Relaxed structures from a DFT study of P on Al's site in GaAl7N8 (Cm)

They can include metastable forms and reference structures, such as a clean host or a free molecule. Learned potentials proposed many of the starting structures, and made any amorphous part.

A periodic cell (Al27Ga4N32P, charge -1, atomic moments summing to 0.6 μB), relaxed in r2SCAN:
64
Lattice="-5.0094 -6.2314 -5.3961 5.0094 -6.2314 5.3961 -5.0098 -6.2314 5.3975" pbc="T T T"
Al -4.927 -7.876 -2.676
N -4.342 -9.462 -1.839
Al -7.462 -9.346 -1.784
Al -2.455 -9.332 -1.812
Al -2.4 -6.307 -1.785
Al -2.453 -3.142 -1.808
N -4.125 -6.709 -1.592
N -6.858 -12.464 0.009
Al -4.955 -12.464 0.005
N -1.916 -12.453 0.012
Ga -9.971 -12.431 0.048
N -6.903 -9.345 0.015
Ga -4.952 -9.326 -0.002
N -1.868 -9.314 -0.012
Al -4.96 -6.206 -0.049
N -1.85 -6.215 0.029
N -1.872 -3.117 0.004
N 0.677 -10.845 0.819
Al -7.505 -10.91 0.919
N -4.342 -10.935 0.926
Al -2.448 -10.869 0.876
Al -2.499 -7.764 0.888
N 0.663 -7.817 0.911
Al -2.452 -4.677 0.915
N 0.659 -4.644 0.925
N 0.655 -1.6 0.927
N -4.383 -7.758 0.982
N -6.781 -14.056 2.667
Al -4.919 -14.029 2.683
N -1.836 -14.01 2.71
N -6.869 -10.932 2.716
Al -4.972 -10.905 2.695
N -1.93 -10.804 2.704
Al -4.989 -7.78 2.726
N -1.875 -7.771 2.7
Al 0.016 -7.763 2.662
N -1.856 -4.671 2.711
Al 0.037 -4.721 2.699
P -0.199 -10.848 3.239
N -4.325 -12.456 3.547
N 0.631 -9.286 3.544
N -4.348 -15.568 3.585
Al -2.44 -12.457 3.619
N -4.414 -9.345 3.615
Al -2.536 -9.272 3.624
N 0.636 -6.258 3.596
N -4.352 -6.242 3.579
Al -2.464 -6.218 3.614
Al 2.541 -6.234 3.603
Al -4.96 -15.576 5.391
Ga -4.94 -12.462 5.394
N -1.884 -12.473 5.422
Ga 0.011 -9.376 5.426
Al -4.973 -9.349 5.415
N -1.94 -9.333 5.408
Al -2.455 -14.03 6.317
Al -2.459 -10.908 6.314
N 0.677 -10.939 6.35
Al -2.458 -7.772 6.319
N 0.679 -7.762 6.302
Al 2.562 -7.786 6.305
N -1.875 -14.029 8.122
N -1.844 -10.916 8.106
Al 0.058 -10.911 8.12

A periodic cell (Al27Ga4N32P, charge +2), relaxed in HSE06:
64
Lattice="-5.0094 -6.2314 -5.3961 5.0094 -6.2314 5.3961 -5.0098 -6.2314 5.3975" pbc="T T T"
Al -5.028 -7.807 -2.732
N -4.472 -6.057 -1.903
Al -7.521 -9.359 -1.799
N -4.389 -9.317 -1.828
Al -2.488 -9.342 -1.801
Al -2.468 -6.209 -1.821
Al -2.451 -3.138 -1.815
N -6.925 -12.452 0.015
Al -5.006 -12.466 0.006
N -1.952 -12.466 0.004
N -6.985 -9.36 0.012
Ga -5.021 -9.347 0.004
N -1.899 -9.344 0.01
Al -0.012 -9.312 0.013
N -1.97 -6.229 -0.021
N -1.914 -3.118 -0.017
Ga -0.025 -0.042 0.001
Al -7.477 -10.911 0.93
N -4.365 -10.934 0.926
Al -2.486 -10.9 0.863
Al -2.512 -7.783 0.896
N 0.613 -7.81 0.917
N -4.408 -7.739 0.896
Al -2.493 -4.67 0.909
N 0.604 -4.646 0.919
N 0.616 -1.593 0.915
N 0.554 -10.879 1.109
N -6.915 -14.004 2.707
Al -5 -14.024 2.703
N -1.899 -14.027 2.697
N -6.878 -10.907 2.699
Al -4.988 -10.906 2.695
N -1.696 -10.901 2.699
P -0.004 -10.901 2.695
Al -5.003 -7.782 2.697
N -1.901 -7.79 2.696
Al -0.018 -7.777 2.668
N -1.895 -4.67 2.702
Al 0.005 -4.67 2.705
N -4.352 -12.454 3.544
N 0.56 -9.515 3.464
N -4.421 -15.589 3.625
Al -2.47 -12.498 3.613
N -4.386 -9.354 3.579
Al -2.497 -9.31 3.608
N 0.589 -6.26 3.601
N -4.389 -6.221 3.588
Al -2.485 -6.22 3.601
Al 2.495 -6.235 3.59
Ga -5.013 -12.452 5.383
N -1.9 -12.459 5.397
Al -0.015 -12.431 5.426
Al -5.002 -9.358 5.387
N -1.954 -9.351 5.393
Ga -0.027 -9.374 5.427
Al -2.501 -14.018 6.304
Al -2.517 -10.909 6.311
N 0.617 -10.931 6.326
Al -2.498 -7.785 6.304
N 0.605 -7.784 6.295
Al 2.5 -7.803 6.293
N -1.911 -14.031 8.104
N -1.909 -10.908 8.102
Al -0.007 -10.905 8.113

A periodic cell (Al27Ga4N32P, charge +1, net moment 1 μB), relaxed in HSE06:
64
Lattice="-5.0094 -6.2314 -5.3961 5.0094 -6.2314 5.3961 -5.0098 -6.2314 5.3975" pbc="T T T"
Al -4.994 -7.85 -2.681
Al -7.513 -9.353 -1.801
N -4.384 -9.403 -1.825
Al -2.489 -9.35 -1.816
Al -2.487 -6.281 -1.784
Al -2.473 -3.14 -1.814
N -4.331 -6.453 -1.684
N -6.931 -12.45 0.016
N -1.955 -12.456 0.006
Ga -0.023 -12.484 0.026
N -6.976 -9.357 0.012
Ga -5.011 -9.35 0.006
N -1.907 -9.331 -0.009
Al -4.991 -6.268 0.033
N -1.919 -6.232 0.009
N -1.916 -3.119 -0.014
Al 0.004 -3.124 0.006
Al -7.494 -10.906 0.935
N -4.387 -10.944 0.931
Al -2.509 -10.882 0.854
Al -2.514 -7.78 0.902
N 0.621 -7.8 0.906
Al -2.491 -4.679 0.903
N 0.619 -4.642 0.921
N 0.617 -1.592 0.927
N 0.543 -10.811 1.031
N -4.404 -7.784 0.971
N -6.867 -14.037 2.688
Al -4.976 -14.025 2.683
N -1.889 -14.03 2.691
N -6.912 -10.933 2.716
Al -5.008 -10.912 2.702
N -1.77 -10.833 2.659
P -0.035 -10.808 2.652
Al -5.014 -7.792 2.732
N -1.908 -7.772 2.701
Al -0.024 -7.747 2.656
N -1.9 -4.671 2.7
Al 0.001 -4.695 2.7
N 0.553 -9.401 3.449
N -4.333 -12.452 3.534
N -4.406 -15.583 3.603
Al -2.436 -12.479 3.597
N -4.408 -9.362 3.603
Al -2.52 -9.296 3.601
N 0.59 -6.255 3.6
N -4.396 -6.219 3.601
Al -2.496 -6.214 3.604
Al 2.496 -6.235 3.59
Al -5.027 -15.518 5.376
N -1.89 -12.46 5.396
Ga -4.989 -12.445 5.375
Ga -0.02 -9.379 5.404
N -1.952 -9.35 5.383
Al -0.001 -6.236 5.397
Al -2.495 -14.014 6.302
Al -2.499 -10.911 6.303
N 0.62 -10.946 6.313
Al -2.494 -7.788 6.309
N 0.616 -7.784 6.279
Al 2.509 -7.8 6.294
N -1.914 -14.032 8.109
N -1.895 -10.918 8.096
Al 0.003 -10.907 8.102

A periodic cell (Al27Ga4N32P), relaxed in HSE06:
64
Lattice="-5.0094 -6.2314 -5.3961 5.0094 -6.2314 5.3961 -5.0098 -6.2314 5.3975" pbc="T T T"
Al -5.004 -7.746 -2.705
N -4.393 -9.307 -1.857
N -4.299 -6.107 -1.865
Al -2.495 -9.35 -1.797
Al -2.358 -6.207 -1.821
Al -2.324 -3.14 -1.815
Ga 0.002 -12.45 0.026
N -1.949 -12.444 0.008
N -1.896 -9.368 0.013
Al 0.014 -9.359 0.031
N -6.989 -9.327 -0.009
Ga -5.05 -9.315 -0.034
N -1.977 -6.237 0.026
Ga -0.035 -6.25 0.04
N -1.922 -3.109 0.034
Al -0.028 -3.093 0.037
N -4.513 -10.938 0.771
Al -7.36 -10.912 0.939
Al -2.62 -10.9 0.885
Al -2.504 -7.81 0.912
N 0.613 -7.84 0.937
N -4.402 -7.735 0.902
Al -2.507 -4.668 0.917
N 0.612 -4.64 0.919
N 0.611 -1.567 0.935
N 0.727 -10.876 1.063
Al -5.038 -14.077 2.699
N -6.923 -14.047 2.687
N -1.897 -13.994 2.711
N -6.756 -10.91 2.704
Al -4.742 -10.908 2.697
N -2.751 -10.898 2.695
P 0.087 -10.9 2.703
N -1.897 -7.82 2.711
Al 0.006 -7.836 2.692
Al -5.035 -7.736 2.699
N -1.896 -4.669 2.709
Al 0.006 -4.673 2.704
N 0.743 -9.47 3.496
N -4.419 -15.617 3.62
Al -2.515 -15.573 3.591
N -4.503 -12.591 3.626
Al -2.609 -12.468 3.599
Al -2.634 -9.332 3.599
N 0.586 -6.274 3.576
N -4.39 -6.195 3.582
Al -2.49 -6.236 3.594
Al 2.489 -6.23 3.594
N -4.535 -9.222 3.663
N -1.897 -12.454 5.367
Al 0.01 -12.433 5.377
N -1.951 -9.353 5.367
Ga -0.001 -9.373 5.368
N -1.926 -6.257 5.386
Al -0.035 -6.263 5.362
Al -2.506 -14.003 6.293
Al -2.503 -10.909 6.284
N 0.605 -10.932 6.32
Al -2.507 -7.798 6.294
N 0.605 -7.781 6.297
Al 2.504 -7.778 6.309
N -1.913 -13.989 8.083
N -1.919 -10.909 8.091
Al -0.017 -10.905 8.1

A periodic cell (Al27Ga4N32P, charge -1, net moment 1 μB), relaxed in HSE06:
64
Lattice="-5.0094 -6.2314 -5.3961 5.0094 -6.2314 5.3961 -5.0098 -6.2314 5.3975" pbc="T T T"
Al -4.985 -7.753 -2.668
N -4.393 -9.36 -1.865
Al -2.505 -9.338 -1.819
Al -2.463 -6.23 -1.806
Al -2.312 -3.136 -1.809
N -4.299 -6.356 -1.719
N -1.939 -12.428 0.012
Ga 0.019 -12.432 0.042
N -6.96 -9.315 -0.01
Ga -5.022 -9.305 -0.038
N -1.915 -9.344 -0.014
Al 0.001 -9.316 0.015
Al -4.98 -6.235 -0.03
N -1.949 -6.224 0.035
Ga -0.024 -6.228 0.017
N -1.905 -3.101 0.041
Al -0.012 -3.083 0.046
N -4.504 -10.935 0.787
Al -7.344 -10.902 0.939
Al -2.611 -10.879 0.885
N 0.768 -10.82 0.945
Al -2.513 -7.79 0.909
N 0.632 -7.801 0.918
Al -2.506 -4.667 0.912
N 0.624 -4.629 0.914
N 0.619 -1.558 0.939
N -4.4 -7.757 0.955
P -0.039 -10.493 2.474
Al -5.028 -14.059 2.688
N -6.901 -14.046 2.669
N -1.897 -14.009 2.705
N -6.77 -10.924 2.717
Al -4.735 -10.923 2.706
N -2.699 -10.907 2.705
N -1.911 -7.784 2.713
Al -0.005 -7.811 2.666
Al -5.019 -7.737 2.72
N -1.897 -4.662 2.706
Al 0.006 -4.678 2.694
N 0.79 -9.342 3.515
N -4.417 -15.597 3.602
Al -2.512 -15.566 3.594
N -4.469 -12.588 3.618
Al -2.57 -12.48 3.607
Al -2.616 -9.321 3.588
N 0.592 -6.256 3.566
N -4.389 -6.186 3.592
Al -2.495 -6.217 3.597
Al 2.496 -6.223 3.592
N -4.52 -9.237 3.669
N -1.893 -12.453 5.386
Ga 0.021 -9.372 5.356
N -1.933 -9.346 5.357
Al -0.017 -6.256 5.353
N -1.907 -6.249 5.383
Al -2.491 -13.996 6.299
Al -2.491 -10.904 6.278
N 0.609 -10.931 6.318
Al -2.498 -7.79 6.292
N 0.616 -7.773 6.286
Al 2.513 -7.769 6.312
N -1.89 -13.982 8.091
N -1.906 -10.904 8.085
Al -0.008 -10.896 8.097

A periodic cell (Al27Ga4N32P, charge -2), relaxed in HSE06:
64
Lattice="-5.0094 -6.2314 -5.3961 5.0094 -6.2314 5.3961 -5.0098 -6.2314 5.3975" pbc="T T T"
Al -4.974 -7.775 -2.657
N -4.4 -9.403 -1.878
Al -2.517 -9.329 -1.835
Al -2.456 -6.252 -1.795
Al -2.325 -3.137 -1.802
N -4.223 -6.528 -1.624
N -1.946 -12.426 0.006
N -6.951 -9.312 -0.006
Ga -5.016 -9.303 -0.047
N -1.945 -9.328 -0.038
Al -4.967 -6.25 -0.023
N -1.922 -6.213 0.048
Ga -0.003 -6.219 0.008
Ga 0.02 -12.42 0.061
Al -0.02 -9.315 0.082
N -1.894 -3.098 0.05
Al -0.007 -3.082 0.052
N -4.512 -10.943 0.772
Al -7.366 -10.903 0.942
Al -2.621 -10.867 0.865
N 0.768 -10.829 0.906
Al -2.531 -7.779 0.9
N 0.663 -7.768 0.898
Al -2.505 -4.664 0.915
N 0.633 -4.623 0.913
N 0.623 -1.561 0.943
N -4.412 -7.773 0.986
P -0.121 -10.384 2.438
N -6.877 -14.054 2.65
Al -0.031 -7.881 2.629
Al -5.013 -14.06 2.691
N -1.893 -14.005 2.706
N -6.773 -10.928 2.72
Al -4.739 -10.919 2.695
N -2.718 -10.887 2.682
N -1.946 -7.753 2.709
Al -5.02 -7.737 2.74
N -1.905 -4.653 2.71
Al -0.001 -4.706 2.688
N 0.577 -6.279 3.547
N -4.424 -15.589 3.62
Al -2.523 -15.558 3.604
N -4.453 -12.577 3.607
Al -2.543 -12.455 3.592
Al -2.613 -9.307 3.573
N 0.812 -9.3 3.561
N -4.399 -6.182 3.602
Al -2.507 -6.205 3.6
Al 2.479 -6.231 3.583
N -4.52 -9.24 3.679
Ga 0.035 -9.377 5.347
N -1.929 -9.343 5.347
Al -0.018 -6.266 5.336
N -1.88 -12.442 5.377
N -1.906 -6.248 5.38
Al -2.477 -13.987 6.296
Al -2.483 -10.899 6.273
N 0.611 -10.936 6.33
Al -2.493 -7.788 6.287
N 0.622 -7.771 6.291
Al 2.515 -7.765 6.313
N -1.883 -13.983 8.092
N -1.909 -10.907 8.081
Al -0.01 -10.888 8.112

A periodic cell (Al27Ga4N32P, charge -3, net moment 1 μB), relaxed in HSE06:
64
Lattice="-5.0094 -6.2314 -5.3961 5.0094 -6.2314 5.3961 -5.0098 -6.2314 5.3975" pbc="T T T"
Al -5.051 -7.703 -2.715
N -4.392 -9.308 -1.884
Al -2.497 -9.315 -1.822
Al -2.328 -6.211 -1.788
Al -2.404 -3.09 -1.796
N -4.143 -6.457 -1.636
Ga -5.019 -9.293 -0.052
N -6.945 -9.311 -0.011
N -1.906 -9.33 -0.017
Al 0.009 -3.074 0.037
Ga 0.001 -12.407 0.061
N -1.889 -6.218 0.056
N -1.864 -3.12 0.05
N -4.483 -10.916 0.772
Al -2.586 -10.888 0.841
Al -7.457 -10.892 0.928
N -4.374 -7.751 0.944
Al -2.487 -7.784 0.916
N 0.619 -7.817 0.93
Al -2.489 -4.66 0.919
N 0.638 -4.615 0.922
N 0.639 -1.56 0.934
N -2.648 -10.817 2.643
N -1.961 -14.098 2.692
N -6.854 -14.027 2.685
Al -4.978 -14.022 2.694
N -6.782 -10.887 2.707
Al -4.718 -10.875 2.682
N -1.884 -7.78 2.713
Al 0.037 -7.775 2.718
Al -5.005 -7.742 2.708
N -1.902 -4.673 2.717
Al -0.001 -4.626 2.692
P -0.294 -11.507 3.03
Al -2.457 -12.442 3.548
N -4.434 -15.573 3.584
Al -2.546 -15.597 3.61
N -4.415 -12.523 3.613
Al -2.572 -9.3 3.609
N -4.386 -6.212 3.557
Al -2.5 -6.225 3.61
N 0.587 -6.156 3.552
Al 2.481 -6.239 3.575
N -4.483 -9.227 3.669
N 0.848 -9.001 3.713
Ga 0.017 -9.368 5.31
Al -4.989 -15.585 5.409
Ga -4.97 -12.456 5.425
N -1.917 -12.474 5.427
Al 0.014 -12.432 5.408
N -1.95 -9.338 5.394
N -1.891 -6.25 5.389
Al -0.004 -6.246 5.35
N 3.039 -6.229 5.377
N -4.258 -17.071 6.115
Al -2.504 -14.019 6.309
Al -2.484 -10.9 6.292
N 0.63 -10.918 6.336
Al -2.482 -7.776 6.311
Al 2.475 -7.798 6.289
N 0.6 -7.732 6.33
N -1.854 -13.971 8.064
N -1.899 -10.894 8.097
Al 0.003 -10.896 8.11

A periodic cell (Al27Ga4N32P, charge +1, net moment 1 μB), relaxed in HSE06:
64
Lattice="-5.0094 -6.2314 -5.3961 5.0094 -6.2314 5.3961 -5.0098 -6.2314 5.3975" pbc="T T T"
Al -5.01 -7.823 -2.735
N -4.391 -6.201 -1.906
Al -7.522 -9.361 -1.794
N -4.388 -9.341 -1.833
Al -2.483 -9.346 -1.809
Al -2.457 -6.239 -1.829
Al -2.435 -3.112 -1.824
N -6.936 -12.446 0.022
N -6.995 -9.366 0.018
Ga -5.028 -9.34 0.002
N -1.906 -9.342 -0.002
N -1.957 -6.231 -0.021
N -1.902 -3.115 -0.018
Ga -0.022 -12.471 0.051
Al -0.015 -9.339 0.057
Al -2.504 -10.901 0.85
N -4.386 -10.934 0.908
Al -2.513 -7.783 0.891
N 0.616 -7.802 0.909
N -4.408 -7.724 0.89
Al -2.484 -4.669 0.902
N 0.614 -4.643 0.909
N 0.619 -1.603 0.904
Al -7.52 -10.911 0.962
N 0.526 -10.876 1.199
N -6.888 -14.028 2.692
Al -4.99 -14.045 2.696
N -1.898 -14.033 2.694
N -6.876 -10.91 2.714
Al -4.99 -10.906 2.682
N -1.817 -10.903 2.652
Al -4.993 -7.765 2.693
N -1.901 -7.785 2.693
Al -0.004 -7.761 2.665
N -1.893 -4.671 2.7
Al 0.008 -4.675 2.697
P -0.072 -10.903 2.901
N -4.368 -12.463 3.534
N 0.641 -9.385 3.46
N -4.417 -15.599 3.649
Al -2.487 -12.489 3.594
N -4.399 -9.348 3.57
Al -2.511 -9.322 3.59
N -4.388 -6.212 3.61
Al -2.487 -6.219 3.607
N 0.591 -6.242 3.599
Al 2.501 -6.234 3.582
Ga -5.01 -12.456 5.376
N -1.907 -12.465 5.38
Al -0.01 -12.409 5.368
Al -5 -9.354 5.378
Ga -0.016 -9.39 5.374
N -1.957 -9.345 5.378
Al -0.006 -6.237 5.4
N 3.052 -6.237 5.389
Al -2.497 -14.013 6.299
Al -2.501 -10.909 6.291
N 0.634 -10.932 6.329
Al -2.494 -7.789 6.299
N 0.606 -7.788 6.291
Al 2.5 -7.804 6.288
N -1.883 -14.009 8.089
N -1.902 -10.909 8.089
Al 0.001 -10.905 8.111

A periodic cell (Al27Ga4N32P, charge -4), relaxed in HSE06:
64
Lattice="-5.0094 -6.2314 -5.3961 5.0094 -6.2314 5.3961 -5.0098 -6.2314 5.3975" pbc="T T T"
Al -5.075 -7.684 -2.707
N -4.4 -9.322 -1.9
Al -2.508 -9.324 -1.83
Al -2.335 -6.226 -1.803
Al -2.409 -3.118 -1.797
N -4.118 -6.493 -1.636
Ga -5.009 -9.299 -0.064
N -6.924 -9.314 -0.019
N -1.914 -9.348 -0.024
N -1.87 -3.151 0.048
Al -0.002 -3.085 0.037
Ga -0.003 -12.413 0.063
N -1.884 -6.236 0.051
N -4.485 -10.937 0.754
Al -2.581 -10.908 0.846
Al -7.433 -10.914 0.891
N 0.597 -7.853 0.928
N -4.388 -7.758 0.928
Al -2.505 -7.795 0.904
Al -2.506 -4.689 0.913
N 0.618 -4.626 0.923
N 0.628 -1.572 0.934
N -2.683 -10.832 2.64
N -1.982 -14.147 2.681
N -6.852 -14.045 2.674
Al -4.978 -14.025 2.676
N -6.78 -10.904 2.69
Al -4.707 -10.898 2.677
Al -5.016 -7.768 2.686
N -1.899 -7.799 2.708
Al 0.02 -7.798 2.712
N -1.92 -4.702 2.716
Al -0.021 -4.636 2.688
P -0.371 -11.502 3.056
N -4.455 -15.574 3.541
N -4.406 -6.248 3.528
N 0.58 -6.167 3.531
Al -2.572 -15.628 3.616
N -4.411 -12.543 3.614
Al -2.408 -12.461 3.577
Al -2.582 -9.322 3.605
Al 2.472 -6.268 3.572
Al -2.527 -6.245 3.614
N -4.495 -9.244 3.668
N 0.866 -8.963 3.743
Al -0.05 -12.428 5.336
Ga -0.002 -9.405 5.296
Al 0.003 -6.273 5.332
Al -4.994 -15.605 5.372
Ga -4.967 -12.478 5.422
N -1.972 -9.363 5.398
N -1.873 -6.293 5.375
N 3.031 -6.253 5.375
N -1.982 -12.511 5.498
N -4.162 -17.08 5.894
Al -2.525 -14.059 6.329
Al -2.508 -10.924 6.309
N 0.613 -10.945 6.325
Al -2.492 -7.794 6.31
Al 2.463 -7.828 6.286
N 0.593 -7.748 6.318
N -1.861 -14.005 8.073
N -1.91 -10.911 8.107
Al -0.006 -10.919 8.101

A periodic cell (Al27Ga4N32P, charge +2), relaxed in DD-RSH-CAM:
64
Lattice="-5.0094 -6.2314 -5.3961 5.0094 -6.2314 5.3961 -5.0098 -6.2314 5.3975" pbc="T T T"
Al -5.029 -7.808 -2.735
N -4.473 -6.054 -1.904
Al -7.522 -9.36 -1.798
N -4.389 -9.317 -1.832
Al -2.488 -9.341 -1.802
Al -2.467 -6.207 -1.821
Al -2.45 -3.14 -1.816
N -6.926 -12.452 0.015
Al -5.005 -12.466 0.006
N -6.986 -9.361 0.012
Ga -5.018 -9.346 0.003
N -1.9 -9.343 0.009
Al -0.014 -9.31 0.014
N -1.971 -6.228 -0.021
N -1.916 -3.119 -0.017
Ga -0.024 -0.043 0.002
Al -7.476 -10.91 0.932
N -4.364 -10.936 0.927
Al -2.485 -10.901 0.861
Al -2.513 -7.781 0.896
N 0.613 -7.813 0.918
N -4.407 -7.736 0.897
Al -2.495 -4.671 0.909
N 0.604 -4.644 0.92
N 0.616 -1.595 0.915
N 0.552 -10.878 1.113
N -6.915 -14.003 2.707
Al -4.999 -14.023 2.702
N -1.899 -14.028 2.697
N -6.875 -10.907 2.699
Al -4.985 -10.907 2.694
N -1.692 -10.901 2.699
P -0.003 -10.901 2.695
Al -5.003 -7.781 2.697
N -1.901 -7.789 2.695
Al -0.019 -7.778 2.666
N -1.895 -4.669 2.701
Al 0.004 -4.67 2.704
N -4.349 -12.454 3.542
N 0.559 -9.518 3.462
N -4.421 -15.589 3.626
Al -2.468 -12.499 3.613
N -4.385 -9.354 3.579
Al -2.496 -9.309 3.609
N 0.588 -6.261 3.6
N -4.388 -6.221 3.586
Al -2.485 -6.219 3.6
Al 2.494 -6.236 3.59
Ga -5.011 -12.452 5.383
N -1.901 -12.459 5.398
Al -0.017 -12.429 5.429
Al -5.002 -9.359 5.388
N -1.956 -9.35 5.393
Ga -0.026 -9.375 5.427
N 3.056 -6.235 5.4
Al -2.502 -14.02 6.305
Al -2.518 -10.907 6.311
N 0.616 -10.933 6.329
Al -2.499 -7.785 6.305
N 0.606 -7.782 6.296
Al 2.499 -7.802 6.292
N -1.911 -14.032 8.104
N -1.909 -10.909 8.102
Al -0.007 -10.906 8.114

A periodic cell (Al27Ga4N32P, charge +1, net moment 1 μB), relaxed in DD-RSH-CAM:
64
Lattice="-5.0094 -6.2314 -5.3961 5.0094 -6.2314 5.3961 -5.0098 -6.2314 5.3975" pbc="T T T"
Al -4.994 -7.854 -2.681
Al -7.514 -9.353 -1.8
N -4.383 -9.405 -1.829
Al -2.489 -9.35 -1.817
Al -2.486 -6.281 -1.783
Al -2.472 -3.141 -1.816
N -4.325 -6.471 -1.672
N -1.957 -12.456 0.006
Ga -0.022 -12.484 0.026
N -6.932 -12.449 0.016
N -6.977 -9.357 0.012
Ga -5.008 -9.35 0.005
N -1.908 -9.33 -0.01
Al -0.02 -9.284 -0.022
Al -4.992 -6.27 0.038
N -1.92 -6.232 0.009
N -1.918 -3.119 -0.015
Al 0.005 -3.124 0.006
Al -7.494 -10.904 0.935
N -4.385 -10.946 0.932
Al -2.508 -10.881 0.852
Al -2.515 -7.779 0.902
N 0.62 -7.801 0.907
Al -2.492 -4.68 0.903
N 0.62 -4.639 0.922
N 0.617 -1.594 0.929
N 0.541 -10.806 1.031
N -4.403 -7.783 0.974
P -0.037 -10.803 2.646
N -6.867 -14.036 2.688
Al -4.977 -14.024 2.683
N -1.889 -14.031 2.691
N -6.911 -10.933 2.715
Al -5.006 -10.913 2.701
N -1.768 -10.83 2.656
Al -5.013 -7.792 2.731
N -1.908 -7.771 2.701
Al -0.026 -7.747 2.656
N -1.9 -4.67 2.701
Al 0.001 -4.694 2.699
N 0.55 -9.402 3.444
N -4.331 -12.452 3.532
N -4.407 -15.582 3.603
Al -2.435 -12.48 3.597
N -4.407 -9.361 3.603
Al -2.518 -9.293 3.601
N 0.59 -6.255 3.598
N -4.395 -6.219 3.599
Al -2.497 -6.213 3.604
Al 2.495 -6.235 3.59
N -1.891 -12.46 5.396
Ga -4.987 -12.444 5.375
Ga -0.02 -9.379 5.404
N -1.954 -9.349 5.384
Al 0 -6.236 5.397
Al -2.496 -14.016 6.302
Al -2.5 -10.91 6.303
N 0.62 -10.948 6.315
Al -2.495 -7.788 6.309
N 0.617 -7.782 6.28
Al 2.508 -7.799 6.293
N -1.914 -14.032 8.109
N -1.895 -10.919 8.095
Al 0.002 -10.907 8.102

A periodic cell (Al27Ga4N32P), relaxed in DD-RSH-CAM:
64
Lattice="-5.0094 -6.2314 -5.3961 5.0094 -6.2314 5.3961 -5.0098 -6.2314 5.3975" pbc="T T T"
Al -5.003 -7.746 -2.707
N -4.392 -9.305 -1.859
N -4.295 -6.101 -1.869
Al -2.495 -9.35 -1.799
Al -2.356 -6.209 -1.819
Al -2.324 -3.139 -1.815
Ga 0.002 -12.451 0.027
N -1.952 -12.444 0.008
N -1.898 -9.368 0.014
Al 0.014 -9.359 0.035
N -6.988 -9.326 -0.009
Ga -5.047 -9.316 -0.035
Ga -0.032 -6.251 0.037
N -1.975 -6.237 0.028
N -1.92 -3.11 0.036
Al -0.025 -3.092 0.036
N -4.515 -10.94 0.771
Al -7.36 -10.91 0.938
Al -2.625 -10.902 0.888
Al -2.508 -7.807 0.913
N 0.612 -7.841 0.939
N -4.405 -7.733 0.902
Al -2.508 -4.67 0.919
N 0.609 -4.639 0.92
N 0.61 -1.568 0.937
N 0.73 -10.878 1.068
Al -5.035 -14.074 2.7
N -6.92 -14.046 2.686
N -1.897 -13.995 2.711
N -6.758 -10.91 2.704
Al -4.737 -10.911 2.696
N -2.755 -10.895 2.697
P 0.09 -10.898 2.702
N -1.897 -7.819 2.711
Al 0.007 -7.84 2.691
Al -5.033 -7.735 2.701
N -1.894 -4.669 2.71
Al 0.007 -4.67 2.704
N 0.747 -9.476 3.493
N -4.422 -15.618 3.621
Al -2.516 -15.573 3.593
N -4.501 -12.592 3.624
Al -2.611 -12.466 3.596
Al -2.638 -9.332 3.599
N 0.585 -6.275 3.573
N -4.389 -6.195 3.582
Al -2.49 -6.235 3.595
Al 2.488 -6.23 3.593
N -4.536 -9.222 3.662
N -1.898 -12.454 5.368
Al 0.01 -12.431 5.378
N -1.953 -9.353 5.367
Ga -0.001 -9.375 5.367
N -1.924 -6.258 5.388
Al -0.032 -6.262 5.361
Al -2.508 -14.005 6.293
Al -2.507 -10.907 6.283
N 0.604 -10.933 6.322
Al -2.509 -7.8 6.295
N 0.603 -7.782 6.297
Al 2.5 -7.777 6.308
N -1.91 -13.989 8.082
N -1.917 -10.909 8.09
Al -0.015 -10.907 8.101

A periodic cell (Al27Ga4N32P, charge -1, net moment 1 μB), relaxed in DD-RSH-CAM:
64
Lattice="-5.0094 -6.2314 -5.3961 5.0094 -6.2314 5.3961 -5.0098 -6.2314 5.3975" pbc="T T T"
Al -4.984 -7.757 -2.667
N -4.391 -9.363 -1.866
Al -2.505 -9.339 -1.82
Al -2.464 -6.233 -1.804
Al -2.314 -3.134 -1.81
N -4.294 -6.374 -1.709
N -1.941 -12.428 0.013
Ga 0.019 -12.432 0.043
N -6.959 -9.315 -0.01
Ga -5.02 -9.307 -0.037
N -1.917 -9.343 -0.014
Al 0 -9.312 0.012
Al -4.98 -6.239 -0.026
N -1.948 -6.225 0.037
Ga -0.022 -6.228 0.015
N -1.905 -3.101 0.039
Al -0.012 -3.082 0.045
N -4.504 -10.938 0.789
Al -7.346 -10.9 0.938
Al -2.614 -10.88 0.888
N 0.768 -10.811 0.944
Al -2.515 -7.788 0.91
N 0.632 -7.802 0.919
Al -2.505 -4.668 0.912
N 0.623 -4.627 0.915
N 0.62 -1.56 0.941
N -4.399 -7.758 0.96
P -0.026 -10.487 2.47
Al -5.027 -14.058 2.686
N -6.899 -14.047 2.669
N -1.898 -14.009 2.704
N -6.774 -10.925 2.717
Al -4.732 -10.923 2.706
N -2.703 -10.905 2.706
N -1.912 -7.783 2.713
Al -0.006 -7.805 2.664
Al -5.02 -7.737 2.723
N -1.897 -4.662 2.706
Al 0.006 -4.677 2.693
N 0.79 -9.336 3.506
N -4.417 -15.596 3.6
Al -2.512 -15.566 3.594
N -4.467 -12.588 3.614
Al -2.572 -12.478 3.605
Al -2.62 -9.322 3.588
N 0.592 -6.254 3.566
N -4.389 -6.185 3.591
Al -2.495 -6.217 3.597
Al 2.496 -6.222 3.591
N -4.52 -9.236 3.67
N -1.896 -12.453 5.386
Ga 0.022 -9.374 5.355
N -1.936 -9.346 5.357
Al -0.017 -6.254 5.354
N -1.908 -6.248 5.383
Al -2.491 -13.997 6.299
Al -2.492 -10.904 6.278
N 0.611 -10.934 6.317
Al -2.498 -7.791 6.293
N 0.616 -7.772 6.286
Al 2.512 -7.769 6.312
N -1.889 -13.982 8.091
N -1.905 -10.905 8.085
Al -0.007 -10.897 8.096
